Relaxed surfaces of SrBe3O4 (P-62c)

Miller indices refer to the conventional cell with roughly a = 4.6 Å, c = 8.9 Å. A slab's termination, or an adsorbate's site, needn't be the most stable one. Unless it was free, the lattice is the bulk crystal's, which may come from another functional.

A (10-10) slab with NH3 added as an adsorbate (Be24H3NO32Sr8), relaxed in r2SCAN with the first 32 atoms held:
68
Lattice="-9.174 0 0 -4.587 -8.9174 0 0 0 22.0294" pbc="T T F"
O -7.783 -4.108 6.481
O -3.196 -4.108 6.481
Sr -9.339 -2.229 6.533
Sr -4.752 -2.229 6.533
O -7.783 -0.35 6.481
O -3.196 -0.35 6.481
Be -8.861 -8.186 6.817
Be -4.275 -8.186 6.817
Be -8.861 -5.19 6.817
Be -4.275 -5.19 6.817
O -8.739 -6.688 6.876
O -4.152 -6.688 6.876
O -9.989 -8.876 7.746
O -5.402 -8.876 7.746
O -9.989 -4.5 7.746
O -5.402 -4.5 7.746
Be -6.937 -4.419 7.715
Be -2.35 -4.419 7.715
Be -6.937 -0.04 7.715
Be -2.35 -0.04 7.715
O -9.269 -2.229 9.017
O -4.682 -2.229 9.017
O -12.283 -8.903 9.099
O -7.696 -8.903 9.099
O -7.696 -4.473 9.099
O -3.109 -4.473 9.099
Be -9.232 -3.837 9.096
Be -4.645 -3.837 9.096
Be -9.232 -0.622 9.096
Be -4.645 -0.622 9.096
Sr -9.262 -6.688 9.269
Sr -4.675 -6.688 9.269
Sr -2.365 -2.261 10.307
Sr -6.97 -2.225 10.255
Be -11.523 -8.294 10.428
Be -6.937 -8.299 10.426
Be -11.525 -5.071 10.443
Be -6.952 -5.075 10.429
O -9.988 -4.445 10.428
O -5.416 -4.446 10.431
O -5.401 -0.018 10.435
O -0.81 -0.005 10.433
O -11.555 -6.691 10.503
O -6.983 -6.685 10.514
Be -9.221 -8.882 11.812
Be -4.634 -8.857 11.814
Be -9.265 -4.463 11.831
Be -4.642 -4.508 11.792
O -7.706 -4.399 11.784
O -3.115 -4.427 11.771
O -7.686 -0.039 11.786
O -3.1 -0.038 11.785
Be -6.586 -3.713 12.699
O -6.429 -2.221 12.672
O -1.815 -2.207 12.667
Be -6.56 -0.722 12.71
Be -1.949 -0.715 12.7
O -5.481 -8.524 13.046
Sr -11.599 -6.672 12.965
Sr -7.091 -6.68 12.965
Be -2.087 -3.725 12.968
O -10.055 -8.574 13.057
O -10.063 -4.823 13.072
O -5.485 -4.775 13.066
H -4.137 -4.126 14.187
N -3.211 -3.734 14.437
H -3.353 -2.737 14.558
H -2.903 -4.095 15.332

A (10-10) slab with NH3 added as an adsorbate (Be24H3NO32Sr8), relaxed in r2SCAN with the first 32 atoms held:
68
Lattice="-9.174 0 0 -4.587 -8.9174 0 0 0 22.0294" pbc="T T F"
O -7.783 -4.108 6.481
O -3.196 -4.108 6.481
Sr -9.339 -2.229 6.533
Sr -4.752 -2.229 6.533
O -7.783 -0.35 6.481
O -3.196 -0.35 6.481
Be -8.861 -8.186 6.817
Be -4.275 -8.186 6.817
Be -8.861 -5.19 6.817
Be -4.275 -5.19 6.817
O -8.739 -6.688 6.876
O -4.152 -6.688 6.876
O -9.989 -8.876 7.746
O -5.402 -8.876 7.746
O -9.989 -4.5 7.746
O -5.402 -4.5 7.746
Be -6.937 -4.419 7.715
Be -2.35 -4.419 7.715
Be -6.937 -0.04 7.715
Be -2.35 -0.04 7.715
O -9.269 -2.229 9.017
O -4.682 -2.229 9.017
O -12.283 -8.903 9.099
O -7.696 -8.903 9.099
O -7.696 -4.473 9.099
O -3.109 -4.473 9.099
Be -9.232 -3.837 9.096
Be -4.645 -3.837 9.096
Be -9.232 -0.622 9.096
Be -4.645 -0.622 9.096
Sr -9.262 -6.688 9.269
Sr -4.675 -6.688 9.269
Sr -6.969 -2.222 10.257
Sr -2.381 -2.236 10.258
Be -11.529 -8.286 10.438
Be -6.935 -8.299 10.426
Be -11.529 -5.09 10.438
Be -6.935 -5.077 10.426
O -9.995 -4.436 10.43
O -5.398 -4.447 10.438
O -5.408 -0.023 10.43
O -0.811 -0.012 10.438
O -11.552 -6.688 10.491
O -6.977 -6.688 10.508
Be -9.227 -8.903 11.803
Be -4.645 -8.865 11.829
Be -9.227 -4.473 11.803
Be -4.645 -4.51 11.829
O -7.695 -4.413 11.765
O -3.109 -4.436 11.802
O -7.696 -0.023 11.802
O -3.108 -0.045 11.765
Be -6.589 -3.72 12.708
Be -1.982 -3.73 12.719
O -6.47 -2.227 12.656
O -1.883 -2.231 12.656
Be -6.569 -0.729 12.719
Be -2.002 -0.738 12.708
Sr -11.529 -6.688 13.045
Sr -7.113 -6.688 12.962
O -10.039 -8.606 13.055
O -5.518 -8.577 13.061
O -10.039 -4.77 13.055
O -5.518 -4.799 13.061
H -4.727 -7.519 14.589
H -4.73 -5.854 14.575
N -4.24 -6.683 14.931
H -4.255 -6.675 15.942
